Relaxed structures: Pna21 MgSiN2(010) on F-43m BN(110)

2 cells of MgSiN2(010) on 6 of BN(110), with [001] along [1-10]; the film is strained by +2.9% and +2.7% in the plane and −2.0% along its normal. The learned potential PET-MAD placed the film on the substrate, for up to three pairs of terminations. DFT then relaxed up to 6 Å on each side of the interface, with the rest of the substrate held and the rest of the film rigid, and the same atoms of each slab alone.

The interface (66 B, 24 Mg, 114 N and 24 Si atoms), relaxed in r2SCAN+rVV10:
228
Lattice="5.1061 0 0 0 10.8317 0 0 0 46.08" pbc="T T F"
N 1.276 2.765 6.959
N 3.829 2.765 6.959
N 1.276 6.375 6.959
N 3.829 6.375 6.959
N 1.276 9.986 6.959
N 3.829 9.986 6.959
B 2.553 3.421 7.178
B 5.106 3.421 7.178
B 2.553 7.031 7.178
B 5.106 7.031 7.178
B 2.553 10.642 7.178
B 5.106 10.642 7.178
N 0 0.923 8.2
N 2.553 0.923 8.2
B 1.276 1.801 8.182
B 3.829 1.801 8.182
N 0 4.534 8.2
N 2.553 4.534 8.2
B 1.276 5.412 8.182
B 3.829 5.412 8.182
N 0 8.144 8.2
N 2.553 8.144 8.2
B 1.276 9.022 8.182
B 3.829 9.022 8.182
N 1.276 2.706 9.507
N 3.829 2.706 9.507
B 0 3.607 9.523
B 2.553 3.607 9.523
N 1.276 6.317 9.507
N 3.829 6.317 9.507
B 0 7.217 9.523
B 2.553 7.217 9.523
N 1.276 9.928 9.507
N 3.829 9.928 9.507
B 0 10.828 9.523
B 2.553 10.828 9.523
N 0 0.903 10.775
N 2.553 0.903 10.775
B 1.276 1.805 10.775
B 3.83 1.805 10.775
N 0 4.513 10.775
N 2.553 4.513 10.775
B 1.276 5.416 10.775
B 3.83 5.416 10.775
N 0 8.124 10.775
N 2.553 8.124 10.775
B 1.276 9.026 10.775
B 3.83 9.026 10.775
B 0 0 12.052
B 2.553 0 12.052
N 1.276 2.708 12.052
N 3.83 2.708 12.052
B 0 3.611 12.052
B 2.553 3.611 12.052
N 1.276 6.319 12.052
N 3.83 6.319 12.052
B 0 7.221 12.052
B 2.553 7.221 12.052
N 1.276 9.929 12.052
N 3.83 9.929 12.052
N 0 0.903 13.328
N 2.553 0.903 13.328
B 1.276 1.805 13.328
B 3.83 1.805 13.328
N 0 4.513 13.328
N 2.553 4.513 13.328
B 1.276 5.416 13.328
B 3.83 5.416 13.328
N 0 8.124 13.328
N 2.553 8.124 13.328
B 1.276 9.026 13.328
B 3.83 9.026 13.328
B 0 0 14.605
B 2.553 0 14.605
N 1.276 2.708 14.605
N 3.83 2.708 14.605
B 0 3.611 14.605
B 2.553 3.611 14.605
N 1.276 6.319 14.605
N 3.83 6.319 14.605
B 0 7.221 14.605
B 2.553 7.221 14.605
N 1.276 9.929 14.605
N 3.83 9.929 14.605
N 0 0.903 15.882
N 2.553 0.903 15.882
B 1.276 1.805 15.882
B 3.83 1.805 15.882
N 0 4.513 15.882
N 2.553 4.513 15.882
B 1.276 5.416 15.882
B 3.83 5.416 15.882
N 0 8.124 15.882
N 2.553 8.124 15.882
B 1.276 9.026 15.882
B 3.83 9.026 15.882
N 3.826 2.717 17.139
B 2.553 3.609 17.148
B 2.553 7.199 17.142
N 1.274 9.908 17.147
B 0.001 10.81 17.108
B 2.546 10.808 17.111
N 1.279 2.715 17.172
B 0 3.651 17.206
N 1.29 6.326 17.164
N 3.818 6.322 17.169
B 0.002 7.204 17.188
N 3.827 9.916 17.154
N 2.553 0.911 18.377
N 5.104 0.948 18.393
B 1.288 1.786 18.418
B 3.823 1.823 18.391
N 0.005 4.555 18.414
N 2.543 4.486 18.486
B 1.234 5.374 18.504
B 3.881 5.369 18.49
N 2.564 8.126 18.509
N 5.102 8.134 18.512
B 1.263 8.988 18.484
B 3.845 8.987 18.466
B 0.009 10.711 19.38
B 2.535 10.711 19.422
B 2.543 3.424 19.532
B 2.561 6.96 19.52
N 3.747 2.611 19.679
N 1.291 6.337 19.75
N 1.26 10.061 19.658
N 3.831 10.077 19.691
N 1.323 2.576 19.812
N 3.836 6.294 19.784
B 0.012 7.147 19.881
B 5.002 2.797 20.32
N 0.043 7.837 21.343
Mg 4.27 4.889 21.448
Mg 4.268 9.664 21.646
Si 1.657 2.726 21.739
N 5.067 2.908 21.728
N 2.367 4.244 21.878
Si 1.597 8.039 21.928
N 2.314 9.5 22.175
N 2.21 1.548 22.872
N 2.273 6.917 22.995
Mg 4.276 1.808 23.179
Si 1.76 5.242 23.164
Mg 4.333 7.172 23.216
Si 1.73 10.721 23.229
N 5.077 10.669 23.337
N 0.019 5.285 23.374
N 2.551 4.664 24.611
Si 4.307 4.592 24.749
N 2.536 10.211 24.695
Mg 1.793 2.73 24.75
Mg 1.84 8.222 24.772
Si 4.287 10.053 24.782
N 4.756 8.331 24.94
N 4.768 2.882 24.951
N 4.762 5.606 26.15
N 4.784 0.203 26.166
Si 4.31 1.904 26.348
Si 4.312 7.311 26.344
Mg 1.784 0.092 26.427
Mg 1.804 5.471 26.356
N 2.561 2.008 26.53
N 2.561 7.424 26.53
N 0.009 2.554 27.751
N 0.009 7.97 27.751
Si 1.758 2.656 27.933
Mg 4.362 4.497 27.912
Si 1.758 8.072 27.933
Mg 4.362 9.913 27.912
N 2.219 4.36 28.117
N 2.219 9.776 28.117
N 2.219 1.653 29.321
N 2.219 7.068 29.321
Mg 4.361 1.79 29.527
Si 1.757 5.364 29.506
Mg 4.361 7.206 29.527
Si 1.757 10.78 29.506
N 0.007 5.262 29.686
N 0.007 10.678 29.686
N 2.559 4.715 30.908
N 2.559 10.131 30.908
Mg 1.81 2.772 31.07
Si 4.308 4.614 31.09
Mg 1.81 8.188 31.07
Si 4.308 10.03 31.09
N 4.771 2.91 31.276
N 4.771 8.326 31.276
N 4.771 0.201 32.478
N 4.771 5.617 32.478
Mg 1.811 0.064 32.685
Si 4.309 1.905 32.664
Mg 1.811 5.48 32.685
Si 4.309 7.321 32.664
N 2.561 2.008 32.847
N 2.561 7.424 32.847
N 0.009 2.554 34.068
N 0.009 7.97 34.068
Si 1.758 2.656 34.249
Mg 4.362 4.497 34.229
Si 1.758 8.072 34.249
Mg 4.362 9.913 34.229
N 2.217 4.362 34.435
N 2.217 9.778 34.435
N 2.209 1.659 35.642
N 2.209 7.075 35.642
Mg 4.364 1.779 35.809
Si 1.754 5.363 35.824
Mg 4.364 7.195 35.809
Si 1.754 10.779 35.824
N 0.003 5.242 35.991
N 0.003 10.658 35.991
N 2.554 4.72 37.239
N 2.554 10.136 37.239
Mg 1.772 2.798 37.437
Si 4.301 4.625 37.421
Mg 1.772 8.214 37.437
Si 4.301 10.04 37.421
N 4.789 2.927 37.616
N 4.789 8.343 37.616
N 4.82 0.244 38.725
Si 4.083 1.77 38.681
N 4.82 5.66 38.725
Si 4.083 7.185 38.681
Mg 1.735 0.185 38.97
Mg 1.735 5.601 38.97
N 2.534 1.994 39.133
N 2.534 7.41 39.133

The strained slab of Pna21 MgSiN2(010) alone (24 Mg, 48 N and 24 Si atoms), relaxed in r2SCAN+rVV10:
96
Lattice="5.1061 0 0 0 10.8317 0 0 0 30.72" pbc="T T F"
N 5.091 2.597 6.512
N 5.091 8.013 6.512
Mg 4.294 4.408 6.684
Mg 4.293 9.824 6.684
N 2.274 4.34 6.934
N 2.274 9.756 6.933
Si 1.533 2.816 6.974
Si 1.533 8.232 6.974
N 2.242 1.655 8.038
N 2.242 7.071 8.038
Mg 4.33 1.79 8.206
Si 1.752 5.375 8.237
Mg 4.33 7.206 8.206
Si 1.752 10.79 8.237
N 0.004 5.283 8.417
N 0.004 10.698 8.417
N 2.555 4.758 9.669
N 2.555 10.174 9.669
Mg 1.815 2.804 9.845
Si 4.308 4.637 9.83
Mg 1.815 8.22 9.845
Si 4.308 10.053 9.83
N 4.766 2.924 10.01
N 4.766 8.34 10.01
N 4.778 0.22 11.219
N 4.778 5.635 11.219
Mg 1.807 0.092 11.437
Si 4.318 1.925 11.402
Mg 1.807 5.508 11.437
Si 4.318 7.341 11.402
N 2.568 2.028 11.591
N 2.568 7.444 11.591
N 0.015 2.573 12.811
N 0.015 7.989 12.811
Si 1.764 2.676 12.993
Mg 4.368 4.516 12.972
Si 1.764 8.092 12.993
Mg 4.368 9.932 12.972
N 2.226 4.38 13.178
N 2.226 9.796 13.178
N 2.226 1.672 14.381
N 2.226 7.088 14.381
Mg 4.368 1.81 14.587
Si 1.763 5.383 14.566
Mg 4.368 7.225 14.587
Si 1.763 10.799 14.566
N 0.014 5.282 14.746
N 0.014 10.697 14.746
N 2.566 4.735 15.969
N 2.566 10.151 15.969
Mg 1.816 2.792 16.13
Mg 1.816 8.208 16.13
Si 4.315 4.634 16.15
Si 4.315 10.049 16.15
N 4.778 2.93 16.336
N 4.778 8.345 16.336
N 4.778 0.22 17.538
N 4.778 5.636 17.538
Mg 1.817 0.084 17.745
Si 4.316 1.925 17.724
Mg 1.817 5.499 17.745
Si 4.316 7.341 17.724
N 2.568 2.028 17.907
N 2.568 7.444 17.907
N 0.015 2.573 19.128
N 0.015 7.989 19.128
Si 1.764 2.676 19.31
Mg 4.368 4.516 19.289
Si 1.764 8.092 19.31
Mg 4.368 9.932 19.289
N 2.223 4.382 19.496
N 2.223 9.798 19.496
N 2.216 1.679 20.703
N 2.216 7.095 20.703
Mg 4.371 1.798 20.869
Si 1.761 5.383 20.884
Mg 4.371 7.214 20.869
Si 1.761 10.799 20.884
N 0.009 5.262 21.051
N 0.009 10.678 21.051
N 2.561 4.74 22.299
N 2.561 10.156 22.299
Mg 1.779 2.818 22.497
Si 4.308 4.644 22.481
Mg 1.779 8.234 22.497
Si 4.308 10.06 22.481
N 4.795 2.947 22.676
N 4.795 8.363 22.676
Si 4.09 1.789 23.741
Si 4.09 7.205 23.741
N 4.826 0.264 23.786
N 4.826 5.68 23.786
Mg 1.741 0.204 24.031
Mg 1.741 5.62 24.031
N 2.541 2.014 24.193
N 2.541 7.429 24.193

The strained slab of Pna21 MgSiN2(010) alone (24 Mg, 48 N and 24 Si atoms), relaxed in r2SCAN+rVV10:
96
Lattice="5.1061 0 0 0 10.8317 0 0 0 30.72" pbc="T T F"
N 2.118 1.22 6.53
N 2.118 6.636 6.53
Mg 4.133 1.16 6.689
Mg 4.133 6.576 6.689
N 5.002 3.026 6.909
N 5.002 8.441 6.909
Si 1.531 2.67 7.001
Si 1.531 8.086 7.001
N 2.427 3.648 8.069
N 2.427 9.064 8.069
Mg 1.638 0.108 8.172
Mg 1.638 5.524 8.172
Si 4.179 3.729 8.254
Si 4.179 9.145 8.254
N 4.617 0.014 8.429
N 4.617 5.43 8.429
N 4.603 2.725 9.661
N 4.603 8.141 9.661
Si 4.148 1.012 9.822
Si 4.148 6.427 9.822
Mg 1.658 2.851 9.889
Mg 1.658 8.267 9.889
N 2.398 0.903 10.002
N 2.398 6.319 10.002
N 4.953 0.364 11.227
N 4.953 5.78 11.227
Si 1.596 0.265 11.407
Mg 4.198 3.844 11.4
Si 1.596 5.681 11.407
Mg 4.198 9.26 11.4
N 2.056 3.976 11.601
N 2.056 9.392 11.601
N 2.056 1.266 12.803
N 2.056 6.682 12.803
Mg 4.202 1.13 13.01
Si 1.594 2.971 12.989
Mg 4.202 6.546 13.01
Si 1.594 8.387 12.989
N 4.952 3.074 13.172
N 4.952 8.49 13.172
N 2.4 3.619 14.392
N 2.4 9.035 14.392
Mg 1.647 0.147 14.553
Si 4.149 3.722 14.574
Mg 1.647 5.563 14.553
Si 4.149 9.138 14.574
N 4.61 0.01 14.759
N 4.61 5.426 14.759
N 4.61 2.718 15.962
N 4.61 8.134 15.962
Si 4.148 1.014 16.147
Si 4.148 6.43 16.147
Mg 1.646 2.856 16.168
Mg 1.646 8.272 16.168
N 2.398 0.912 16.328
N 2.398 6.328 16.328
N 4.95 0.365 17.55
N 4.95 5.781 17.55
Si 1.593 0.264 17.731
Mg 4.201 3.838 17.711
Si 1.593 5.68 17.731
Mg 4.201 9.254 17.711
N 2.056 3.976 17.918
N 2.056 9.392 17.918
N 2.056 1.266 19.12
N 2.056 6.682 19.12
Mg 4.202 1.13 19.326
Si 1.594 2.971 19.306
Mg 4.202 6.546 19.326
Si 1.594 8.387 19.306
N 4.955 3.07 19.49
N 4.955 8.486 19.49
N 2.401 3.607 20.712
N 2.401 9.022 20.712
Mg 1.661 0.138 20.823
Mg 1.661 5.554 20.823
Si 4.147 3.714 20.893
Si 4.147 9.13 20.893
N 4.605 0.013 21.054
N 4.605 5.428 21.054
N 4.612 2.718 22.287
N 4.612 8.134 22.287
Si 4.181 1.017 22.461
Mg 1.639 2.808 22.545
Si 4.181 6.433 22.461
Mg 1.639 8.224 22.545
N 2.43 0.929 22.645
N 2.43 6.345 22.645
Si 1.536 5.375 23.719
Si 1.536 10.79 23.719
N 5.008 0.318 23.805
N 5.008 5.734 23.805
Mg 4.129 3.874 24.022
Mg 4.129 9.29 24.022
N 2.117 3.924 24.191
N 2.117 9.34 24.191
